Relaxed point defects in Al2Te3 (P21/c)

Each is one defect in a periodic cell, named by the atoms that it adds and removes. Nearby atoms may have rearranged, and its site needn't be the most stable one. Unless it was free, the lattice is the bulk crystal's, which may come from another functional.

One interstitial Te atom (Al32Te49, charge -1, atomic moments summing to 0.5 μB), relaxed in r2SCAN+rVV10:
81
Lattice="14.4102 0 0.0385 7.2051 -12.8949 0.0192 7.2248 0 -14.2924" pbc="T T T"
Te 18.971 -6.183 -13.077
Te 18.649 -9.816 -12.763
Te 15.084 -7.73 -12.778
Te 25.874 -9.674 -12.737
Te 22.393 -7.75 -12.699
Te 14.871 -11.963 -12.352
Te 22.162 -3.351 -12.409
Te 14.055 -2.931 -12.382
Te 11.169 -1.147 -12.404
Te 22.142 -11.964 -12.312
Te 11.398 -5.542 -12.325
Te 18.648 -1.042 -12.292
Al 21.127 -5.609 -11.751
Te 16.84 -4.348 -11.798
Al 14.108 -5.492 -11.687
Al 17.417 -11.792 -11.643
Al 24.711 -11.751 -11.617
Al 17.486 -7.727 -11.563
Al 13.808 -9.682 -11.53
Al 21.012 -9.691 -11.519
Al 10.273 -7.739 -11.421
Al 7.749 -3.234 -9.896
Al 15.052 -3.182 -9.902
Al 11.337 -1.234 -9.846
Al 14.873 -12.014 -9.675
Al 11.356 -5.329 -9.686
Al 18.545 -1.189 -9.729
Al 22.084 -12.003 -9.63
Al 18.19 -5.077 -9.634
Te 20.839 -5.426 -9.127
Te 17.441 -11.849 -8.981
Te 24.659 -11.766 -8.955
Te 13.814 -9.781 -8.977
Te 21.009 -9.768 -8.965
Te 17.465 -7.492 -9.015
Te 13.925 -5.456 -9.011
Te 10.191 -7.49 -8.876
Te 10.114 -3.237 -8.611
Te 6.547 -1.241 -8.59
Te 13.699 -1.227 -8.594
Te 17.273 -2.983 -8.26
Te 11.49 -9.765 -5.653
Te 15.113 -11.673 -5.57
Te 22.338 -11.674 -5.588
Te 18.676 -9.755 -5.646
Te 7.76 -7.385 -5.351
Te 14.997 -7.409 -5.281
Te 11.462 -5.396 -5.315
Te 18.661 -5.408 -5.272
Te 7.832 -3.079 -5.168
Te 15.01 -3.076 -5.215
Te 11.365 -1.091 -5.159
Te 4.18 -1.079 -5.124
Al 10.323 -7.609 -4.658
Al 17.554 -7.621 -4.563
Al 6.745 -0.865 -4.453
Al 13.932 -0.863 -4.496
Al 13.852 -9.651 -4.396
Al 21.062 -9.651 -4.437
Al 10.263 -11.698 -4.3
Al 17.472 -11.707 -4.297
Al 11.435 -5.269 -2.757
Al 7.738 -7.309 -2.67
Al 18.64 -5.254 -2.721
Al 15.078 -3.173 -2.678
Al 14.972 -7.315 -2.604
Al 7.845 -3.199 -2.619
Al 11.355 -1.18 -2.48
Al 4.165 -1.148 -2.453
Te 10.295 -7.559 -1.995
Te 6.656 -9.524 -1.929
Te 17.523 -7.532 -1.888
Te 13.848 -9.502 -1.849
Te 6.734 -0.923 -1.778
Te 13.928 -0.927 -1.815
Te 17.462 -11.859 -1.744
Te 10.233 -11.84 -1.747
Te 6.587 -5.241 -1.478
Te 13.835 -5.194 -1.535
Te 3.013 -3.299 -1.43
Te 10.222 -3.311 -1.396

One interstitial Te atom (Al32Te49, charge +1, atomic moments summing to 0.6 μB), loosely relaxed in r2SCAN+rVV10:
81
Lattice="14.4102 0 0.0385 7.2051 -12.8949 0.0192 7.2248 0 -14.2924" pbc="T T T"
Te 15.326 -11.037 -13.306
Te 25.834 -9.578 -12.843
Te 18.84 -9.466 -12.817
Te 15.13 -7.462 -12.772
Te 22.343 -7.657 -12.743
Te 11.372 -1.001 -12.547
Te 22.204 -11.964 -12.356
Te 7.478 -0.668 -12.414
Te 11.436 -5.321 -12.335
Te 14.985 -3.148 -12.296
Te 18.552 -1.105 -12.321
Te 18.57 -5.307 -12.198
Te 22.468 -3.721 -12.031
Al 17.566 -11.582 -11.909
Al 13.834 -9.54 -11.745
Al 24.755 -11.672 -11.627
Al 13.982 -5.415 -11.614
Al 21.144 -9.666 -11.52
Al 10.286 -7.59 -11.511
Al 17.469 -7.626 -11.464
Al 21.044 -5.782 -11.415
Al 14.849 -12.427 -9.952
Al 11.351 -1.168 -9.967
Al 22.11 -12.017 -9.67
Al 11.348 -5.246 -9.65
Al 14.954 -3.161 -9.739
Al 18.557 -1.254 -9.72
Al 18.436 -5.332 -9.511
Al 7.818 -3.462 -9.513
Te 17.346 -11.804 -9.261
Te 13.758 -10.167 -9.301
Te 24.679 -11.83 -8.966
Te 21.037 -9.792 -8.98
Te 10.206 -7.448 -8.963
Te 17.323 -7.574 -8.915
Te 13.899 -5.469 -8.946
Te 20.98 -5.691 -8.753
Te 13.65 -1.167 -8.587
Te 17.294 -3.188 -8.453
Te 10.254 -3.125 -8.496
Te 6.497 -1.397 -8.484
Te 18.67 -9.674 -5.682
Te 11.523 -9.636 -5.727
Te 15.126 -11.591 -5.646
Te 22.334 -11.586 -5.614
Te 7.819 -7.295 -5.311
Te 14.996 -7.297 -5.275
Te 11.479 -5.322 -5.279
Te 18.691 -5.334 -5.281
Te 7.861 -3.018 -5.207
Te 15.007 -3.025 -5.214
Te 4.186 -1.034 -5.236
Te 11.362 -1 -5.171
Al 10.369 -7.54 -4.595
Al 17.554 -7.537 -4.582
Al 21.056 -9.548 -4.48
Al 6.753 -0.794 -4.536
Al 13.938 -0.789 -4.537
Al 10.317 -11.624 -4.442
Al 13.876 -9.572 -4.448
Al 17.462 -11.618 -4.328
Al 11.422 -5.178 -2.729
Al 18.625 -5.166 -2.733
Al 7.847 -3.116 -2.66
Al 15.013 -3.131 -2.668
Al 7.734 -7.196 -2.64
Al 14.937 -7.219 -2.599
Al 4.161 -1.102 -2.565
Al 11.343 -1.074 -2.501
Te 6.525 -9.365 -1.985
Te 10.361 -11.73 -1.898
Te 13.861 -9.447 -1.9
Te 10.286 -7.454 -1.918
Te 17.495 -7.43 -1.905
Te 6.716 -0.851 -1.855
Te 13.923 -0.837 -1.864
Te 17.426 -11.766 -1.771
Te 6.568 -5.118 -1.482
Te 2.974 -3.202 -1.473
Te 13.772 -5.135 -1.438
Te 10.211 -3.209 -1.411

One Al vacancy (Al31Te48, charge -3), relaxed in r2SCAN+rVV10:
79
Lattice="14.4102 0 0.0385 7.2051 -12.8949 0.0192 7.2248 0 -14.2924" pbc="T T T"
Al 24.703 -11.996 -13.262
Te 18.657 -9.661 -12.793
Te 25.915 -9.61 -12.745
Te 15.096 -7.724 -12.728
Te 22.314 -7.729 -12.736
Te 18.701 -1.232 -12.478
Te 22.154 -12.067 -12.398
Te 11.373 -1.092 -12.412
Te 14.944 -11.995 -12.333
Te 11.363 -5.459 -12.288
Te 18.595 -5.424 -12.34
Te 14.995 -3.424 -12.342
Te 22.279 -3.439 -12.316
Al 17.508 -11.764 -11.663
Al 21.06 -9.782 -11.595
Al 13.925 -5.637 -11.601
Al 21.147 -5.632 -11.603
Al 13.819 -9.734 -11.504
Al 17.463 -7.68 -11.475
Al 10.233 -7.746 -11.438
Al 11.437 -1.198 -9.855
Al 18.554 -1.054 -9.927
Al 7.817 -3.244 -9.806
Al 15.009 -3.242 -9.79
Al 22.355 -12.009 -9.728
Al 18.519 -5.281 -9.662
Al 14.948 -12.031 -9.632
Al 11.306 -5.301 -9.621
Te 21.039 -9.88 -9.054
Te 17.522 -11.828 -8.991
Te 13.91 -9.783 -8.957
Te 24.768 -11.828 -8.88
Te 10.189 -7.504 -8.893
Te 17.446 -7.502 -8.928
Te 13.877 -5.511 -8.929
Te 21.078 -5.511 -8.933
Te 6.515 -1.247 -8.654
Te 17.409 -3.136 -8.627
Te 13.807 -1.195 -8.634
Te 10.188 -3.157 -8.542
Te 11.44 -9.697 -5.616
Te 22.237 -11.657 -5.536
Te 15.185 -11.647 -5.522
Te 18.618 -9.804 -5.541
Te 7.76 -7.36 -5.265
Te 14.984 -7.402 -5.272
Te 11.419 -5.358 -5.28
Te 18.604 -5.362 -5.264
Te 7.718 -3.047 -5.233
Te 15.109 -3.046 -5.172
Te 4.127 -1.044 -5.185
Te 11.321 -1.037 -5.073
Al 17.588 -7.667 -4.616
Al 10.312 -7.574 -4.563
Al 6.72 -0.743 -4.566
Al 13.877 -9.718 -4.454
Al 13.811 -0.904 -4.492
Al 10.185 -11.676 -4.363
Al 20.919 -9.621 -4.425
Al 11.364 -5.166 -2.738
Al 18.558 -5.219 -2.726
Al 7.776 -3.152 -2.696
Al 7.689 -7.275 -2.609
Al 14.911 -7.293 -2.626
Al 15.004 -3.144 -2.638
Al 4.124 -1.129 -2.535
Al 11.278 -1.019 -2.503
Te 6.635 -9.486 -1.887
Te 13.753 -9.456 -1.887
Te 17.458 -7.477 -1.895
Te 10.246 -7.436 -1.884
Te 10.209 -11.823 -1.795
Te 6.672 -0.896 -1.843
Te 13.865 -0.916 -1.777
Te 17.365 -11.791 -1.547
Te 6.518 -5.174 -1.492
Te 13.745 -5.186 -1.489
Te 2.966 -3.245 -1.429
Te 10.136 -3.217 -1.446

One Al vacancy (Al31Te48, charge -1), loosely relaxed in r2SCAN+rVV10:
79
Lattice="14.4102 0 0.0385 7.2051 -12.8949 0.0192 7.2248 0 -14.2924" pbc="T T T"
Te 18.652 -9.594 -12.77
Te 25.866 -9.599 -12.769
Te 15.09 -7.654 -12.728
Te 22.269 -7.668 -12.725
Te 14.937 -11.94 -12.353
Te 22.153 -11.916 -12.364
Te 15.007 -3.355 -12.371
Te 22.197 -3.343 -12.381
Te 11.413 -1.015 -12.423
Te 18.606 -1.018 -12.442
Te 11.355 -5.365 -12.345
Te 18.548 -5.362 -12.32
Al 17.501 -11.71 -11.672
Al 24.721 -11.709 -11.67
Al 13.913 -5.56 -11.629
Al 21.114 -5.553 -11.636
Al 13.821 -9.667 -11.538
Al 21.008 -9.666 -11.507
Al 10.23 -7.632 -11.502
Al 17.444 -7.633 -11.451
Al 7.789 -3.208 -9.871
Al 11.384 -1.171 -9.871
Al 18.603 -1.176 -9.89
Al 15.023 -3.231 -9.823
Al 14.92 -11.985 -9.655
Al 22.142 -12.001 -9.682
Al 11.308 -5.266 -9.669
Al 18.531 -5.271 -9.641
Te 17.497 -11.787 -8.997
Te 24.709 -11.8 -8.999
Te 13.821 -9.763 -8.992
Te 21.026 -9.799 -8.952
Te 10.206 -7.479 -8.951
Te 13.868 -5.475 -8.954
Te 21.091 -5.477 -8.959
Te 17.421 -7.474 -8.898
Te 10.142 -3.152 -8.609
Te 17.393 -3.144 -8.573
Te 6.53 -1.223 -8.64
Te 13.771 -1.223 -8.637
Te 15.062 -11.695 -5.679
Te 22.298 -11.716 -5.574
Te 11.429 -9.728 -5.598
Te 11.46 -1.248 -5.5
Te 11.363 -5.42 -5.365
Te 15.204 -3.247 -5.266
Te 7.673 -3.135 -5.298
Te 7.705 -7.516 -5.195
Te 14.989 -7.505 -5.22
Te 18.679 -5.698 -5.248
Te 4.113 -1.094 -5.195
Te 18.496 -10.278 -4.826
Al 13.913 -1.079 -4.728
Al 6.715 -0.816 -4.631
Al 10.302 -7.615 -4.532
Al 13.849 -9.807 -4.424
Al 17.49 -7.811 -4.36
Al 10.223 -11.718 -4.337
Al 21.09 -9.799 -4.187
Al 11.334 -0.99 -2.977
Al 11.362 -5.074 -2.833
Al 7.774 -3.171 -2.762
Al 18.59 -5.271 -2.719
Al 15.04 -3.21 -2.729
Al 14.839 -7.343 -2.567
Al 7.735 -7.286 -2.54
Al 4.15 -1.129 -2.541
Te 17.743 -11.425 -2.364
Te 13.848 -0.955 -2.013
Te 13.782 -9.564 -1.852
Te 10.297 -7.321 -1.863
Te 6.722 -0.898 -1.906
Te 10.214 -11.853 -1.776
Te 6.835 -9.53 -1.69
Te 17.389 -7.432 -1.724
Te 10.18 -3.008 -1.61
Te 6.544 -5.175 -1.484
Te 13.709 -5.173 -1.532
Te 2.991 -3.262 -1.486

One Al vacancy (Al31Te48, charge +1), loosely relaxed in r2SCAN+rVV10:
79
Lattice="14.4102 0 0.0385 7.2051 -12.8949 0.0192 7.2248 0 -14.2924" pbc="T T T"
Te 15.371 -11.674 -13.525
Te 18.848 -9.483 -12.913
Te 25.893 -9.581 -12.684
Te 22.401 -7.623 -12.666
Te 11.575 -1.039 -12.56
Te 15.151 -7.68 -12.534
Te 22.283 -11.986 -12.354
Te 15.056 -3.394 -12.257
Te 18.607 -5.367 -12.226
Te 11.406 -5.317 -12.239
Te 22.205 -3.317 -12.174
Te 19.025 -0.865 -12.165
Al 17.634 -11.682 -12.111
Al 14.006 -9.99 -12.105
Al 21.133 -9.682 -11.566
Al 24.784 -11.674 -11.545
Al 13.931 -5.573 -11.457
Al 21.161 -5.57 -11.496
Al 17.593 -7.685 -11.408
Al 10.307 -7.562 -11.376
Te 14.438 -12.476 -10.756
Al 11.26 -1.074 -10.018
Al 22.082 -12.012 -9.675
Al 14.908 -3.192 -9.717
Al 18.494 -5.286 -9.554
Al 11.271 -5.189 -9.555
Al 7.682 -3.196 -9.645
Al 18.578 -1.21 -9.588
Te 17.094 -11.674 -9.498
Te 20.862 -9.853 -9.032
Te 24.639 -11.787 -8.892
Te 17.442 -7.539 -8.865
Te 10.188 -7.425 -8.838
Te 21.047 -5.509 -8.823
Te 13.814 -5.442 -8.801
Te 10.129 -3.014 -8.569
Te 13.593 -1.146 -8.619
Te 17.271 -3.189 -8.47
Te 6.442 -1.248 -8.311
Te 11.504 -9.719 -5.678
Te 15.094 -11.661 -5.605
Te 22.275 -11.686 -5.586
Te 18.627 -9.766 -5.645
Te 7.752 -7.399 -5.298
Te 11.405 -5.393 -5.274
Te 18.654 -5.418 -5.255
Te 14.957 -7.386 -5.224
Te 7.784 -3.113 -5.189
Te 14.966 -3.138 -5.245
Te 4.133 -1.114 -5.189
Te 11.295 -1.093 -5.18
Al 10.309 -7.618 -4.593
Al 17.521 -7.619 -4.549
Al 6.711 -0.875 -4.514
Al 13.874 -0.92 -4.55
Al 10.256 -11.701 -4.429
Al 13.852 -9.663 -4.383
Al 21.007 -9.652 -4.437
Al 17.426 -11.709 -4.291
Al 11.377 -5.265 -2.721
Al 18.597 -5.253 -2.704
Al 14.986 -3.266 -2.697
Al 7.695 -7.305 -2.623
Al 7.797 -3.224 -2.638
Al 14.92 -7.325 -2.549
Al 4.116 -1.197 -2.518
Al 11.287 -1.189 -2.512
Te 10.359 -11.778 -1.869
Te 6.537 -9.495 -1.936
Te 10.25 -7.545 -1.916
Te 17.481 -7.524 -1.871
Te 13.863 -1.008 -1.885
Te 13.877 -9.561 -1.839
Te 6.678 -0.948 -1.833
Te 17.423 -11.872 -1.737
Te 6.536 -5.236 -1.444
Te 13.733 -5.238 -1.432
Te 2.925 -3.297 -1.445
Te 10.167 -3.301 -1.387

One Al vacancy (Al31Te48, charge -2, atomic moments summing to 0.6 μB), relaxed in r2SCAN+rVV10:
79
Lattice="14.4102 0 0.0385 7.2051 -12.8949 0.0192 7.2248 0 -14.2924" pbc="T T T"
Al 24.704 -11.985 -13.246
Te 18.659 -9.658 -12.792
Te 25.915 -9.601 -12.755
Te 15.101 -7.723 -12.729
Te 22.312 -7.731 -12.739
Te 18.703 -1.227 -12.487
Te 22.155 -12.066 -12.402
Te 14.988 -3.417 -12.352
Te 11.379 -1.09 -12.423
Te 14.943 -11.996 -12.34
Te 11.361 -5.457 -12.294
Te 18.587 -5.427 -12.336
Te 22.274 -3.439 -12.328
Al 17.508 -11.766 -11.675
Al 21.06 -9.78 -11.595
Al 13.925 -5.633 -11.61
Al 21.143 -5.634 -11.611
Al 13.821 -9.735 -11.513
Al 17.464 -7.685 -11.468
Al 10.23 -7.742 -11.442
Al 11.433 -1.197 -9.868
Al 18.556 -1.056 -9.933
Al 7.811 -3.245 -9.82
Al 15.007 -3.243 -9.801
Al 22.359 -12.007 -9.729
Al 18.519 -5.285 -9.659
Al 14.942 -12.035 -9.641
Al 11.307 -5.303 -9.627
Te 21.038 -9.881 -9.054
Te 17.518 -11.826 -9.004
Te 13.908 -9.784 -8.967
Te 24.773 -11.829 -8.885
Te 10.188 -7.505 -8.897
Te 17.443 -7.505 -8.919
Te 13.877 -5.511 -8.936
Te 21.079 -5.512 -8.941
Te 6.512 -1.253 -8.66
Te 10.184 -3.156 -8.559
Te 17.404 -3.135 -8.634
Te 13.804 -1.194 -8.646
Te 15.144 -11.69 -5.557
Te 22.27 -11.62 -5.571
Te 11.451 -9.678 -5.63
Te 18.627 -9.832 -5.535
Te 14.969 -7.419 -5.271
Te 7.735 -7.333 -5.267
Te 18.522 -5.366 -5.267
Te 11.433 -5.338 -5.277
Te 7.711 -3.071 -5.236
Te 14.977 -3.063 -5.169
Te 4.084 -1.06 -5.191
Te 11.367 -0.976 -5.059
Al 17.556 -7.698 -4.585
Al 10.299 -7.56 -4.575
Al 6.692 -0.78 -4.568
Al 10.209 -11.658 -4.366
Al 13.877 -9.734 -4.446
Al 20.94 -9.61 -4.42
Al 13.88 -0.799 -4.447
Al 11.366 -5.183 -2.725
Al 18.551 -5.23 -2.711
Al 7.764 -3.157 -2.696
Al 7.686 -7.279 -2.601
Al 14.906 -7.308 -2.618
Al 14.979 -3.16 -2.605
Al 4.108 -1.121 -2.536
Al 11.286 -1.031 -2.445
Te 6.629 -9.493 -1.887
Te 13.765 -9.48 -1.881
Te 10.247 -7.456 -1.895
Te 17.456 -7.493 -1.881
Te 6.662 -0.893 -1.853
Te 10.197 -11.812 -1.801
Te 13.88 -0.904 -1.755
Te 17.367 -11.788 -1.556
Te 6.509 -5.178 -1.488
Te 13.737 -5.205 -1.468
Te 2.955 -3.245 -1.44
Te 10.132 -3.228 -1.445

One Al vacancy (Al31Te48, atomic moments summing to 0.6 μB), loosely relaxed in r2SCAN+rVV10:
79
Lattice="14.4102 0 0.0385 7.2051 -12.8949 0.0192 7.2248 0 -14.2924" pbc="T T T"
Te 25.836 -9.593 -12.818
Te 15.092 -7.556 -12.795
Te 15.037 -11.811 -12.65
Te 22.197 -7.723 -12.69
Te 18.464 -9.884 -12.56
Te 18.576 -1.046 -12.505
Te 22.226 -3.335 -12.362
Te 12.107 -1.755 -12.373
Te 22.131 -11.913 -12.33
Te 11.226 -5.477 -12.313
Te 18.547 -5.447 -12.325
Te 14.604 -3.083 -12.284
Al 24.722 -11.714 -11.736
Al 13.853 -9.701 -11.698
Al 13.769 -5.618 -11.637
Al 21.137 -5.553 -11.626
Al 20.853 -9.702 -11.467
Al 10.16 -7.758 -11.458
Al 17.442 -7.749 -11.452
Al 15.202 -11.92 -10.048
Al 18.7 -1.127 -9.954
Al 11.527 -1.265 -9.853
Al 7.819 -3.176 -9.843
Al 22.194 -11.96 -9.659
Al 18.538 -5.313 -9.659
Al 11.241 -5.314 -9.63
Al 14.982 -3.178 -9.618
Te 17.68 -11.899 -9.194
Te 24.779 -11.775 -9.054
Te 13.987 -9.806 -9.149
Te 13.857 -5.487 -8.975
Te 21.121 -9.754 -8.913
Te 10.218 -7.553 -8.905
Te 17.38 -7.459 -8.894
Te 21.1 -5.441 -8.948
Te 6.674 -1.055 -8.798
Te 17.45 -3.118 -8.66
Te 10.177 -3.166 -8.553
Te 13.808 -1.155 -8.481
Te 11.465 -9.736 -5.662
Te 18.655 -9.742 -5.653
Te 22.292 -11.651 -5.565
Te 15.097 -11.647 -5.645
Te 7.752 -7.382 -5.266
Te 11.411 -5.404 -5.281
Te 18.613 -5.414 -5.292
Te 7.77 -3.086 -5.27
Te 14.941 -7.402 -5.245
Te 15.008 -3.079 -5.203
Te 4.136 -1.067 -5.234
Te 11.337 -1.088 -5.169
Al 10.311 -7.621 -4.571
Al 17.505 -7.623 -4.569
Al 6.708 -0.852 -4.569
Al 13.905 -0.865 -4.487
Al 13.824 -9.673 -4.398
Al 21.013 -9.638 -4.388
Al 10.243 -11.693 -4.345
Al 17.434 -11.701 -4.337
Al 11.374 -5.259 -2.731
Al 18.574 -5.247 -2.745
Al 7.781 -3.197 -2.723
Al 14.991 -3.203 -2.655
Al 7.711 -7.311 -2.588
Al 14.895 -7.324 -2.569
Al 4.112 -1.15 -2.557
Al 11.312 -1.16 -2.494
Te 6.606 -9.518 -1.879
Te 10.271 -7.535 -1.891
Te 17.462 -7.515 -1.89
Te 6.684 -0.92 -1.882
Te 10.224 -11.842 -1.796
Te 17.404 -11.843 -1.78
Te 13.796 -9.537 -1.843
Te 13.879 -0.937 -1.809
Te 6.521 -5.197 -1.501
Te 13.734 -5.215 -1.457
Te 2.96 -3.275 -1.471
Te 10.129 -3.291 -1.439
